Relaxed structures from a DFT study of these cases:
- MoF6 adsorbed on bare Mo(110)
- the reaction MoF6 → MoF4* + F* + F* on bare Mo(110)
- the reaction MoF6 → MoF4* + F* + F* (in which further bonds part too) on bare Mo(110)

They can include metastable forms and reference structures, such as a clean host or a free molecule. Learned potentials proposed many of the starting structures, and made any amorphous part.

A slab (F6Mo65), relaxed in r2SCAN+rVV10 with the first 32 atoms held:
71
Lattice="10.8912 0 0 -3.6304 10.2683 0 0 0 25" pbc="T T F"
Mo 0.908 1.284 6
Mo 3.63 1.284 6
Mo 6.353 1.284 6
Mo 9.076 1.284 6
Mo 0 3.851 6
Mo 2.723 3.851 6
Mo 5.446 3.851 6
Mo 8.168 3.851 6
Mo -0.908 6.418 6
Mo 1.815 6.418 6
Mo 4.538 6.418 6
Mo 7.261 6.418 6
Mo -1.815 8.985 6
Mo 0.908 8.985 6
Mo 3.63 8.985 6
Mo 6.353 8.985 6
Mo 0 0 8.223
Mo 2.723 0 8.223
Mo 5.446 0 8.223
Mo 8.168 0 8.223
Mo -0.908 2.567 8.223
Mo 1.815 2.567 8.223
Mo 4.538 2.567 8.223
Mo 7.261 2.567 8.223
Mo -1.815 5.134 8.223
Mo 0.908 5.134 8.223
Mo 3.63 5.134 8.223
Mo 6.353 5.134 8.223
Mo -2.723 7.701 8.223
Mo 0 7.701 8.223
Mo 2.723 7.701 8.223
Mo 5.446 7.701 8.223
Mo 2.718 3.838 10.437
Mo 8.161 3.85 10.446
Mo -0.907 6.417 10.448
Mo 1.828 6.414 10.446
Mo 3.639 8.984 10.443
Mo 6.355 8.992 10.445
Mo 0.904 1.281 10.459
Mo 3.634 1.279 10.459
Mo 6.35 1.288 10.458
Mo 9.072 1.285 10.458
Mo -0.003 3.853 10.451
Mo 5.432 3.86 10.479
Mo 4.531 6.425 10.48
Mo 7.253 6.422 10.471
Mo -1.809 8.985 10.457
Mo 0.924 8.974 10.458
Mo 2.714 0.017 12.582
Mo 5.458 0.008 12.555
Mo 1.802 2.531 12.561
Mo 4.549 2.544 12.58
Mo 7.252 2.598 12.59
Mo 9.96 2.583 12.579
Mo 0.896 5.118 12.573
Mo 6.441 5.134 12.613
Mo 9.067 5.137 12.581
Mo -2.682 7.733 12.55
Mo -0.005 7.687 12.56
Mo 4.554 10.258 12.579
Mo 7.262 10.259 12.578
Mo 3.499 5.103 12.675
Mo 2.789 7.668 12.721
Mo 5.382 7.747 12.654
F 5.803 6.465 14.323
F 4.031 4.596 14.623
F 2.267 7.898 14.678
Mo 3.809 6.552 15.251
F 4.419 8.169 15.912
F 2.292 5.959 16.097
F 4.94 5.807 16.535

A slab (F6Mo65), relaxed in r2SCAN+rVV10 with the first 32 atoms held:
71
Lattice="10.8912 0 0 -3.6304 10.2683 0 0 0 25" pbc="T T F"
Mo 0.908 1.284 6
Mo 3.63 1.284 6
Mo 6.353 1.284 6
Mo 9.076 1.284 6
Mo 0 3.851 6
Mo 2.723 3.851 6
Mo 5.446 3.851 6
Mo 8.168 3.851 6
Mo -0.908 6.418 6
Mo 1.815 6.418 6
Mo 4.538 6.418 6
Mo 7.261 6.418 6
Mo -1.815 8.985 6
Mo 0.908 8.985 6
Mo 3.63 8.985 6
Mo 6.353 8.985 6
Mo 0 0 8.223
Mo 2.723 0 8.223
Mo 5.446 0 8.223
Mo 8.168 0 8.223
Mo -0.908 2.567 8.223
Mo 1.815 2.567 8.223
Mo 4.538 2.567 8.223
Mo 7.261 2.567 8.223
Mo -1.815 5.134 8.223
Mo 0.908 5.134 8.223
Mo 3.63 5.134 8.223
Mo 6.353 5.134 8.223
Mo -2.723 7.701 8.223
Mo 0 7.701 8.223
Mo 2.723 7.701 8.223
Mo 5.446 7.701 8.223
Mo 3.635 1.285 10.448
Mo 6.359 1.279 10.433
Mo 9.057 1.292 10.446
Mo 2.691 3.808 10.445
Mo -0.917 6.423 10.445
Mo -1.801 8.987 10.444
Mo 6.364 9 10.441
Mo 0.883 1.276 10.453
Mo -0.007 3.849 10.479
Mo 5.431 3.853 10.474
Mo 8.144 3.863 10.462
Mo 1.812 6.42 10.458
Mo 4.536 6.422 10.457
Mo 7.243 6.426 10.457
Mo 0.932 8.975 10.458
Mo 3.644 8.973 10.465
Mo 0.024 0.019 12.537
Mo 2.711 0.009 12.561
Mo 5.439 0.022 12.56
Mo 8.166 0.065 12.559
Mo 1.833 2.517 12.634
Mo 4.595 2.519 12.577
Mo -0.917 2.596 12.62
Mo 7.262 2.601 12.581
Mo 0.799 5.202 12.593
Mo 3.586 5.179 12.62
Mo 8.97 5.184 12.582
Mo -2.685 7.716 12.578
Mo 0.008 7.675 12.579
Mo 5.497 7.783 12.623
Mo 2.77 7.68 12.746
Mo 6.352 5.146 12.755
F 3.322 3.347 14.021
F 0.589 3.459 14.076
Mo 4.279 6.44 14.725
F 5.602 7.933 14.741
F 5.939 5.287 14.88
F 2.828 7.818 14.915
F 3.257 5.25 15.734

A slab (F6Mo65), relaxed in r2SCAN+rVV10 with the first 32 atoms held:
71
Lattice="10.8912 0 0 -3.6304 10.2683 0 0 0 25" pbc="T T F"
Mo 0.908 1.284 6
Mo 3.63 1.284 6
Mo 6.353 1.284 6
Mo 9.076 1.284 6
Mo 0 3.851 6
Mo 2.723 3.851 6
Mo 5.446 3.851 6
Mo 8.168 3.851 6
Mo -0.908 6.418 6
Mo 1.815 6.418 6
Mo 4.538 6.418 6
Mo 7.261 6.418 6
Mo -1.815 8.985 6
Mo 0.908 8.985 6
Mo 3.63 8.985 6
Mo 6.353 8.985 6
Mo 0 0 8.223
Mo 2.723 0 8.223
Mo 5.446 0 8.223
Mo 8.168 0 8.223
Mo -0.908 2.567 8.223
Mo 1.815 2.567 8.223
Mo 4.538 2.567 8.223
Mo 7.261 2.567 8.223
Mo -1.815 5.134 8.223
Mo 0.908 5.134 8.223
Mo 3.63 5.134 8.223
Mo 6.353 5.134 8.223
Mo -2.723 7.701 8.223
Mo 0 7.701 8.223
Mo 2.723 7.701 8.223
Mo 5.446 7.701 8.223
Mo 6.353 1.283 10.448
Mo 2.717 3.841 10.442
Mo -0.908 6.418 10.445
Mo 6.359 8.994 10.442
Mo 0.908 1.283 10.464
Mo 3.636 1.278 10.455
Mo 9.07 1.289 10.455
Mo -0.007 3.854 10.455
Mo 5.436 3.861 10.461
Mo 8.149 3.864 10.453
Mo 1.829 6.413 10.46
Mo 4.538 6.418 10.475
Mo 7.247 6.422 10.46
Mo -1.808 8.981 10.455
Mo 0.927 8.972 10.453
Mo 3.64 8.974 10.461
Mo 0.016 0.025 12.564
Mo 8.176 0.037 12.568
Mo 1.799 2.541 12.564
Mo 4.53 2.53 12.568
Mo 7.247 2.571 12.579
Mo 9.975 2.571 12.585
Mo 0.871 5.117 12.561
Mo 3.591 5.074 12.619
Mo 9.065 5.145 12.577
Mo -2.686 7.718 12.561
Mo 0.011 7.69 12.577
Mo 5.485 7.762 12.618
Mo -0.899 10.264 12.585
Mo 1.829 10.264 12.579
Mo 6.393 5.103 12.687
Mo 2.683 7.732 12.687
F 3.403 4.953 14.69
F 5.672 7.883 14.69
F 6.089 5.355 14.818
F 2.986 7.481 14.819
Mo 4.538 6.418 15.449
F 4.519 5.214 16.861
F 4.557 7.623 16.861

A slab (F6Mo65), relaxed in r2SCAN+rVV10 with the first 32 atoms held:
71
Lattice="10.8912 0 0 -3.6304 10.2683 0 0 0 25" pbc="T T F"
Mo 0.908 1.284 6
Mo 3.63 1.284 6
Mo 6.353 1.284 6
Mo 9.076 1.284 6
Mo 0 3.851 6
Mo 2.723 3.851 6
Mo 5.446 3.851 6
Mo 8.168 3.851 6
Mo -0.908 6.418 6
Mo 1.815 6.418 6
Mo 4.538 6.418 6
Mo 7.261 6.418 6
Mo -1.815 8.985 6
Mo 0.908 8.985 6
Mo 3.63 8.985 6
Mo 6.353 8.985 6
Mo 0 0 8.223
Mo 2.723 0 8.223
Mo 5.446 0 8.223
Mo 8.168 0 8.223
Mo -0.908 2.567 8.223
Mo 1.815 2.567 8.223
Mo 4.538 2.567 8.223
Mo 7.261 2.567 8.223
Mo -1.815 5.134 8.223
Mo 0.908 5.134 8.223
Mo 3.63 5.134 8.223
Mo 6.353 5.134 8.223
Mo -2.723 7.701 8.223
Mo 0 7.701 8.223
Mo 2.723 7.701 8.223
Mo 5.446 7.701 8.223
Mo 6.339 1.282 10.445
Mo 9.065 1.269 10.441
Mo 5.455 3.844 10.445
Mo 1.847 6.46 10.445
Mo -1.821 8.989 10.432
Mo 0.902 8.984 10.447
Mo 6.371 8.975 10.447
Mo 0.894 1.295 10.465
Mo 3.607 1.294 10.458
Mo 0.002 3.846 10.457
Mo 2.726 3.848 10.458
Mo 8.186 3.842 10.458
Mo -0.893 6.415 10.474
Mo 4.544 6.418 10.478
Mo 7.285 6.405 10.462
Mo 3.654 8.992 10.454
Mo 4.514 10.249 12.537
Mo 9.932 2.485 12.623
Mo 4.529 2.592 12.578
Mo 7.223 2.552 12.579
Mo 0.951 5.089 12.621
Mo 3.739 5.065 12.593
Mo 6.46 5.084 12.583
Mo -0.056 7.749 12.577
Mo 5.454 7.671 12.621
Mo 8.167 7.666 12.58
Mo 2.704 7.751 12.634
Mo -0.902 10.246 12.56
Mo 7.263 10.203 12.559
Mo 1.827 10.258 12.561
Mo 1.768 2.588 12.746
Mo 9.076 5.123 12.754
F 1.216 6.92 14.021
F 3.95 6.811 14.077
F 9.828 2.337 14.741
Mo 0.265 3.826 14.726
F 1.714 2.445 14.914
F -1.394 4.982 14.878
F 1.288 5.015 15.733

A slab (F6Mo65), relaxed in r2SCAN+rVV10 with the first 32 atoms held:
71
Lattice="10.8912 0 0 -3.6304 10.2683 0 0 0 25" pbc="T T F"
Mo 0.908 1.284 6
Mo 3.63 1.284 6
Mo 6.353 1.284 6
Mo 9.076 1.284 6
Mo 0 3.851 6
Mo 2.723 3.851 6
Mo 5.446 3.851 6
Mo 8.168 3.851 6
Mo -0.908 6.418 6
Mo 1.815 6.418 6
Mo 4.538 6.418 6
Mo 7.261 6.418 6
Mo -1.815 8.985 6
Mo 0.908 8.985 6
Mo 3.63 8.985 6
Mo 6.353 8.985 6
Mo 0 0 8.223
Mo 2.723 0 8.223
Mo 5.446 0 8.223
Mo 8.168 0 8.223
Mo -0.908 2.567 8.223
Mo 1.815 2.567 8.223
Mo 4.538 2.567 8.223
Mo 7.261 2.567 8.223
Mo -1.815 5.134 8.223
Mo 0.908 5.134 8.223
Mo 3.63 5.134 8.223
Mo 6.353 5.134 8.223
Mo -2.723 7.701 8.223
Mo 0 7.701 8.223
Mo 2.723 7.701 8.223
Mo 5.446 7.701 8.223
Mo 0.908 1.283 10.448
Mo 3.643 1.28 10.446
Mo 5.454 3.849 10.444
Mo 8.17 3.858 10.444
Mo 0.903 8.973 10.437
Mo 6.346 8.985 10.446
Mo 6.345 1.291 10.479
Mo 9.067 1.288 10.471
Mo 2.74 3.839 10.459
Mo 0.006 3.851 10.457
Mo -0.911 6.416 10.459
Mo 1.819 6.413 10.459
Mo 4.535 6.422 10.458
Mo 7.256 6.419 10.458
Mo -1.818 8.987 10.451
Mo 3.617 8.994 10.478
Mo 8.254 0 12.612
Mo 10.884 0.003 12.581
Mo -0.868 2.599 12.551
Mo 1.811 2.553 12.559
Mo 3.643 5.144 12.556
Mo 6.369 5.124 12.578
Mo 9.078 5.125 12.578
Mo 0.898 5.151 12.581
Mo -0.013 7.666 12.562
Mo 2.733 7.678 12.578
Mo 5.437 7.732 12.59
Mo 8.144 7.717 12.579
Mo -0.92 10.253 12.572
Mo 4.607 2.531 12.726
Mo 7.198 2.613 12.653
Mo 1.686 10.238 12.674
F 7.624 1.343 14.325
F 2.221 9.755 14.627
F 4.094 2.784 14.683
Mo 5.634 1.441 15.258
F 6.244 3.055 15.921
F 4.118 0.846 16.102
F 6.764 0.691 16.542

A slab (F6Mo65), relaxed in r2SCAN+rVV10 with the first 32 atoms held:
71
Lattice="10.8912 0 0 -3.6304 10.2683 0 0 0 25" pbc="T T F"
Mo 0.908 1.284 6
Mo 3.63 1.284 6
Mo 6.353 1.284 6
Mo 9.076 1.284 6
Mo 0 3.851 6
Mo 2.723 3.851 6
Mo 5.446 3.851 6
Mo 8.168 3.851 6
Mo -0.908 6.418 6
Mo 1.815 6.418 6
Mo 4.538 6.418 6
Mo 7.261 6.418 6
Mo -1.815 8.985 6
Mo 0.908 8.985 6
Mo 3.63 8.985 6
Mo 6.353 8.985 6
Mo 0 0 8.223
Mo 2.723 0 8.223
Mo 5.446 0 8.223
Mo 8.168 0 8.223
Mo -0.908 2.567 8.223
Mo 1.815 2.567 8.223
Mo 4.538 2.567 8.223
Mo 7.261 2.567 8.223
Mo -1.815 5.134 8.223
Mo 0.908 5.134 8.223
Mo 3.63 5.134 8.223
Mo 6.353 5.134 8.223
Mo -2.723 7.701 8.223
Mo 0 7.701 8.223
Mo 2.723 7.701 8.223
Mo 5.446 7.701 8.223
Mo 0.892 1.286 10.449
Mo 3.619 1.282 10.448
Mo 6.342 1.269 10.435
Mo -0.889 6.455 10.415
Mo 6.347 8.987 10.434
Mo 9.061 1.295 10.46
Mo 2.726 3.845 10.471
Mo 5.463 3.845 10.463
Mo 8.168 3.849 10.461
Mo 0.005 3.852 10.463
Mo 1.829 6.407 10.466
Mo 4.571 6.397 10.466
Mo 7.273 6.414 10.478
Mo -1.816 8.981 10.463
Mo 0.928 8.985 10.452
Mo 3.64 8.971 10.459
Mo 2.706 0.05 12.558
Mo 1.846 2.541 12.612
Mo 4.578 2.503 12.569
Mo 7.203 2.494 12.627
Mo -1.761 5.095 12.606
Mo 3.717 5.104 12.633
Mo 0.91 5.153 12.581
Mo 0.07 7.65 12.604
Mo 2.696 7.711 12.585
Mo 5.476 7.673 12.586
Mo 8.112 7.77 12.589
Mo 1.795 10.232 12.553
Mo 4.563 10.208 12.559
Mo 7.262 10.25 12.564
Mo 9.947 2.57 12.711
Mo 6.301 5.136 12.769
F -1.467 7.023 14.036
F 2.133 4.248 14.067
F 7.174 2.335 14.743
Mo 8.481 3.841 14.714
F 9.946 2.476 14.885
F 6.799 4.971 14.872
F -1.396 5.056 15.704

A slab (F6Mo65, net moment 0.5 μB), relaxed in r2SCAN+rVV10 with the first 32 atoms held:
71
Lattice="10.8912 0 0 -3.6304 10.2683 0 0 0 25" pbc="T T F"
Mo 0.908 1.284 6
Mo 3.63 1.284 6
Mo 6.353 1.284 6
Mo 9.076 1.284 6
Mo 0 3.851 6
Mo 2.723 3.851 6
Mo 5.446 3.851 6
Mo 8.168 3.851 6
Mo -0.908 6.418 6
Mo 1.815 6.418 6
Mo 4.538 6.418 6
Mo 7.261 6.418 6
Mo -1.815 8.985 6
Mo 0.908 8.985 6
Mo 3.63 8.985 6
Mo 6.353 8.985 6
Mo 0 0 8.223
Mo 2.723 0 8.223
Mo 5.446 0 8.223
Mo 8.168 0 8.223
Mo -0.908 2.567 8.223
Mo 1.815 2.567 8.223
Mo 4.538 2.567 8.223
Mo 7.261 2.567 8.223
Mo -1.815 5.134 8.223
Mo 0.908 5.134 8.223
Mo 3.63 5.134 8.223
Mo 6.353 5.134 8.223
Mo -2.723 7.701 8.223
Mo 0 7.701 8.223
Mo 2.723 7.701 8.223
Mo 5.446 7.701 8.223
Mo 6.355 1.289 10.445
Mo -0.011 3.847 10.421
Mo 5.454 3.846 10.446
Mo 8.17 3.85 10.444
Mo -1.798 8.963 10.442
Mo 3.628 8.998 10.411
Mo 0.914 1.275 10.467
Mo 3.627 1.287 10.461
Mo 9.082 1.284 10.452
Mo 2.719 3.844 10.462
Mo -0.89 6.417 10.473
Mo 1.828 6.403 10.479
Mo 4.541 6.441 10.473
Mo 7.26 6.417 10.476
Mo 0.902 8.979 10.456
Mo 6.362 8.972 10.479
Mo 5.527 0.02 12.523
Mo 4.608 2.52 12.62
Mo 9.986 2.534 12.569
Mo 1.746 2.582 12.563
Mo 7.235 2.605 12.582
Mo -1.756 5.072 12.564
Mo 6.428 5.1 12.612
Mo -2.637 7.69 12.645
Mo 2.73 7.685 12.645
Mo 5.37 7.755 12.623
Mo -0.892 10.226 12.628
Mo 4.557 10.248 12.57
Mo 7.249 10.266 12.567
Mo 0.903 5.071 12.65
Mo 3.694 5.067 12.683
Mo -0.077 7.821 12.679
F 3.019 1.716 14.034
F 6.675 6.845 14.037
F 1.373 7.872 14.471
Mo 2.698 6.218 14.681
F 3.857 4.546 14.794
F 0.964 5.229 14.79
F 3.969 7.132 15.729

A slab (F6Mo65, net moment 0.5 μB), relaxed in r2SCAN+rVV10 with the first 32 atoms held:
71
Lattice="10.8912 0 0 -3.6304 10.2683 0 0 0 25" pbc="T T F"
Mo 0.908 1.284 6
Mo 3.63 1.284 6
Mo 6.353 1.284 6
Mo 9.076 1.284 6
Mo 0 3.851 6
Mo 2.723 3.851 6
Mo 5.446 3.851 6
Mo 8.168 3.851 6
Mo -0.908 6.418 6
Mo 1.815 6.418 6
Mo 4.538 6.418 6
Mo 7.261 6.418 6
Mo -1.815 8.985 6
Mo 0.908 8.985 6
Mo 3.63 8.985 6
Mo 6.353 8.985 6
Mo 0 0 8.223
Mo 2.723 0 8.223
Mo 5.446 0 8.223
Mo 8.168 0 8.223
Mo -0.908 2.567 8.223
Mo 1.815 2.567 8.223
Mo 4.538 2.567 8.223
Mo 7.261 2.567 8.223
Mo -1.815 5.134 8.223
Mo 0.908 5.134 8.223
Mo 3.63 5.134 8.223
Mo 6.353 5.134 8.223
Mo -2.723 7.701 8.223
Mo 0 7.701 8.223
Mo 2.723 7.701 8.223
Mo 5.446 7.701 8.223
Mo 0.018 3.829 10.442
Mo 5.443 3.864 10.411
Mo 4.54 6.423 10.445
Mo -1.826 8.98 10.42
Mo 3.639 8.98 10.446
Mo 6.355 8.984 10.444
Mo 0.925 1.283 10.473
Mo 3.643 1.268 10.479
Mo 6.357 1.307 10.473
Mo 9.075 1.282 10.476
Mo 2.717 3.845 10.456
Mo 8.177 3.837 10.479
Mo -0.902 6.409 10.467
Mo 1.812 6.422 10.461
Mo 7.266 6.418 10.452
Mo 0.904 8.979 10.462
Mo 3.711 5.154 12.523
Mo 4.545 2.55 12.645
Mo -0.822 2.556 12.645
Mo 7.186 2.62 12.622
Mo 0.924 5.091 12.627
Mo 6.372 5.114 12.57
Mo 9.064 5.132 12.568
Mo -0.07 7.716 12.564
Mo 2.792 7.654 12.619
Mo 5.419 7.737 12.582
Mo 8.171 7.669 12.569
Mo -3.571 10.206 12.563
Mo 4.613 10.234 12.612
Mo 1.736 2.686 12.679
Mo -0.913 10.204 12.65
Mo 1.878 10.201 12.683
F 8.49 1.711 14.037
F 1.202 6.853 14.034
F 3.188 2.737 14.47
Mo 4.508 1.08 14.681
F 2.774 0.094 14.791
F 2.034 9.677 14.794
F 5.784 1.992 15.725

A slab (F6Mo65, net moment 1.6 μB), relaxed in r2SCAN+rVV10 with the first 32 atoms held:
71
Lattice="10.8912 0 0 -3.6304 10.2683 0 0 0 25" pbc="T T F"
Mo 0.908 1.284 6
Mo 3.63 1.284 6
Mo 6.353 1.284 6
Mo 9.076 1.284 6
Mo 0 3.851 6
Mo 2.723 3.851 6
Mo 5.446 3.851 6
Mo 8.168 3.851 6
Mo -0.908 6.418 6
Mo 1.815 6.418 6
Mo 4.538 6.418 6
Mo 7.261 6.418 6
Mo -1.815 8.985 6
Mo 0.908 8.985 6
Mo 3.63 8.985 6
Mo 6.353 8.985 6
Mo 0 0 8.223
Mo 2.723 0 8.223
Mo 5.446 0 8.223
Mo 8.168 0 8.223
Mo -0.908 2.567 8.223
Mo 1.815 2.567 8.223
Mo 4.538 2.567 8.223
Mo 7.261 2.567 8.223
Mo -1.815 5.134 8.223
Mo 0.908 5.134 8.223
Mo 3.63 5.134 8.223
Mo 6.353 5.134 8.223
Mo -2.723 7.701 8.223
Mo 0 7.701 8.223
Mo 2.723 7.701 8.223
Mo 5.446 7.701 8.223
Mo 2.716 3.839 10.44
Mo -0.908 6.418 10.449
Mo 6.36 8.996 10.44
Mo 0.908 1.283 10.464
Mo 3.637 1.276 10.455
Mo 6.353 1.283 10.45
Mo 9.069 1.291 10.455
Mo -0.009 3.854 10.456
Mo 5.434 3.86 10.457
Mo 8.146 3.866 10.457
Mo 1.83 6.411 10.459
Mo 4.538 6.417 10.471
Mo 7.246 6.424 10.459
Mo -1.806 8.981 10.455
Mo 0.93 8.969 10.457
Mo 3.642 8.975 10.458
Mo 0.017 0.028 12.558
Mo 8.177 0.038 12.566
Mo 1.798 2.539 12.558
Mo 4.53 2.529 12.566
Mo 7.247 2.574 12.577
Mo 9.972 2.573 12.585
Mo 0.869 5.116 12.562
Mo 3.589 5.07 12.613
Mo 9.067 5.144 12.576
Mo -2.685 7.718 12.562
Mo 0.009 7.691 12.576
Mo 5.488 7.765 12.614
Mo -0.896 10.261 12.585
Mo 1.829 10.262 12.577
Mo 6.375 5.116 12.709
Mo 2.7 7.719 12.708
F 3.356 4.908 14.663
F 5.719 7.927 14.663
F 6.181 5.299 14.797
F 2.897 7.534 14.796
Mo 4.538 6.416 15.367
F 4.546 5.193 16.78
F 4.53 7.639 16.781

A slab (F6Mo65, net moment 0.8 μB), relaxed in r2SCAN+rVV10 with the first 32 atoms held:
71
Lattice="10.8912 0 0 -3.6304 10.2683 0 0 0 25" pbc="T T F"
Mo 0.908 1.284 6
Mo 3.63 1.284 6
Mo 6.353 1.284 6
Mo 9.076 1.284 6
Mo 0 3.851 6
Mo 2.723 3.851 6
Mo 5.446 3.851 6
Mo 8.168 3.851 6
Mo -0.908 6.418 6
Mo 1.815 6.418 6
Mo 4.538 6.418 6
Mo 7.261 6.418 6
Mo -1.815 8.985 6
Mo 0.908 8.985 6
Mo 3.63 8.985 6
Mo 6.353 8.985 6
Mo 0 0 8.223
Mo 2.723 0 8.223
Mo 5.446 0 8.223
Mo 8.168 0 8.223
Mo -0.908 2.567 8.223
Mo 1.815 2.567 8.223
Mo 4.538 2.567 8.223
Mo 7.261 2.567 8.223
Mo -1.815 5.134 8.223
Mo 0.908 5.134 8.223
Mo 3.63 5.134 8.223
Mo 6.353 5.134 8.223
Mo -2.723 7.701 8.223
Mo 0 7.701 8.223
Mo 2.723 7.701 8.223
Mo 5.446 7.701 8.223
Mo 6.358 1.285 10.442
Mo 2.707 3.817 10.424
Mo 8.144 3.865 10.441
Mo -0.911 6.415 10.447
Mo 4.541 6.416 10.44
Mo 0.929 8.967 10.444
Mo 6.382 9.005 10.421
Mo 0.915 1.283 10.504
Mo 3.638 1.28 10.473
Mo 9.077 1.294 10.462
Mo -0.014 3.852 10.451
Mo 5.435 3.862 10.466
Mo 1.834 6.399 10.465
Mo 7.242 6.432 10.468
Mo -1.796 8.974 10.454
Mo 3.657 8.965 10.461
Mo 8.152 0.034 12.564
Mo 4.565 2.484 12.587
Mo 1.772 2.615 12.619
Mo 7.241 2.563 12.574
Mo 9.915 2.614 12.6
Mo 3.573 5.042 12.636
Mo -1.81 5.119 12.568
Mo 0.882 5.119 12.566
Mo -2.682 7.732 12.58
Mo 0.001 7.719 12.578
Mo -3.598 10.242 12.58
Mo -0.784 10.182 12.627
Mo 1.891 10.212 12.568
Mo 6.362 5.132 12.696
Mo 2.736 7.681 12.708
Mo 5.532 7.787 12.652
F 0.273 1.649 14.041
F 3.017 1.703 14.072
Mo 4.539 6.398 14.596
F 3.419 4.719 14.763
F 6.179 5.247 14.848
F 5.667 8.065 14.788
F 2.899 7.546 14.86

A slab (F6Mo65), relaxed in r2SCAN+rVV10 with the first 32 atoms held:
71
Lattice="10.8912 0 0 -3.6304 10.2683 0 0 0 25" pbc="T T F"
Mo 0.908 1.284 6
Mo 3.63 1.284 6
Mo 6.353 1.284 6
Mo 9.076 1.284 6
Mo 0 3.851 6
Mo 2.723 3.851 6
Mo 5.446 3.851 6
Mo 8.168 3.851 6
Mo -0.908 6.418 6
Mo 1.815 6.418 6
Mo 4.538 6.418 6
Mo 7.261 6.418 6
Mo -1.815 8.985 6
Mo 0.908 8.985 6
Mo 3.63 8.985 6
Mo 6.353 8.985 6
Mo 0 0 8.223
Mo 2.723 0 8.223
Mo 5.446 0 8.223
Mo 8.168 0 8.223
Mo -0.908 2.567 8.223
Mo 1.815 2.567 8.223
Mo 4.538 2.567 8.223
Mo 7.261 2.567 8.223
Mo -1.815 5.134 8.223
Mo 0.908 5.134 8.223
Mo 3.63 5.134 8.223
Mo 6.353 5.134 8.223
Mo -2.723 7.701 8.223
Mo 0 7.701 8.223
Mo 2.723 7.701 8.223
Mo 5.446 7.701 8.223
Mo 3.615 1.289 10.446
Mo 6.337 1.266 10.439
Mo 8.164 3.845 10.45
Mo -0.858 6.433 10.439
Mo 1.828 6.422 10.437
Mo 0.924 8.997 10.445
Mo 6.35 8.985 10.441
Mo 0.884 1.294 10.462
Mo 9.06 1.294 10.464
Mo 5.459 3.843 10.46
Mo -0.01 3.856 10.456
Mo 2.697 3.868 10.465
Mo 4.566 6.399 10.468
Mo 7.279 6.412 10.474
Mo -1.814 8.982 10.461
Mo 3.643 8.974 10.456
Mo 1.784 10.241 12.539
Mo 2.712 0.019 12.56
Mo 1.805 2.547 12.563
Mo 7.185 2.492 12.614
Mo 4.504 2.557 12.568
Mo -1.785 5.102 12.613
Mo 3.661 5.135 12.56
Mo 0.062 7.669 12.581
Mo 2.708 7.702 12.566
Mo 5.485 7.673 12.584
Mo 8.123 7.754 12.591
Mo 4.559 10.208 12.561
Mo 7.261 10.252 12.57
Mo 9.932 2.571 12.72
Mo 6.36 5.105 12.742
Mo 0.962 5.112 12.792
F -1.43 6.977 14.017
F 7.115 2.302 14.723
Mo 8.348 3.871 14.714
F 1.038 4.997 14.68
F 9.834 2.537 14.894
F 6.644 4.949 14.887
F -1.63 5.119 15.737

A slab (F6Mo65, net moment 0.8 μB), relaxed in r2SCAN+rVV10 with the first 32 atoms held:
71
Lattice="10.8912 0 0 -3.6304 10.2683 0 0 0 25" pbc="T T F"
Mo 0.908 1.284 6
Mo 3.63 1.284 6
Mo 6.353 1.284 6
Mo 9.076 1.284 6
Mo 0 3.851 6
Mo 2.723 3.851 6
Mo 5.446 3.851 6
Mo 8.168 3.851 6
Mo -0.908 6.418 6
Mo 1.815 6.418 6
Mo 4.538 6.418 6
Mo 7.261 6.418 6
Mo -1.815 8.985 6
Mo 0.908 8.985 6
Mo 3.63 8.985 6
Mo 6.353 8.985 6
Mo 0 0 8.223
Mo 2.723 0 8.223
Mo 5.446 0 8.223
Mo 8.168 0 8.223
Mo -0.908 2.567 8.223
Mo 1.815 2.567 8.223
Mo 4.538 2.567 8.223
Mo 7.261 2.567 8.223
Mo -1.815 5.134 8.223
Mo 0.908 5.134 8.223
Mo 3.63 5.134 8.223
Mo 6.353 5.134 8.223
Mo -2.723 7.701 8.223
Mo 0 7.701 8.223
Mo 2.723 7.701 8.223
Mo 5.446 7.701 8.223
Mo 9.059 1.249 10.411
Mo -0.003 3.852 10.429
Mo 4.555 6.412 10.448
Mo 1.836 6.453 10.421
Mo -1.827 8.988 10.447
Mo 0.887 1.296 10.466
Mo 3.598 1.304 10.481
Mo 6.325 1.295 10.482
Mo 8.181 3.839 10.483
Mo 2.7 3.866 10.457
Mo 5.442 3.861 10.469
Mo -0.891 6.409 10.468
Mo 7.275 6.409 10.46
Mo 0.893 9.005 10.469
Mo 3.638 8.985 10.452
Mo 6.366 8.973 10.454
Mo 2.723 7.74 12.541
Mo 4.5 10.265 12.546
Mo 2.677 0.037 12.613
Mo 7.284 2.507 12.57
Mo 9.914 2.484 12.65
Mo 4.433 2.641 12.649
Mo 6.325 5.148 12.614
Mo 3.621 5.164 12.561
Mo -2.713 7.693 12.578
Mo -0.03 7.741 12.558
Mo 5.46 7.666 12.582
Mo -3.603 10.228 12.569
Mo 1.86 10.217 12.602
Mo 1.75 2.641 12.695
Mo -1.804 5.148 12.691
Mo 0.963 5.227 12.655
F 4.242 0.885 14.064
F 6.091 3.406 14.075
Mo -0.013 3.849 14.615
F 9.733 2.2 14.789
F -1.679 4.988 14.838
F 1.1 5.525 14.789
F 1.644 2.7 14.856
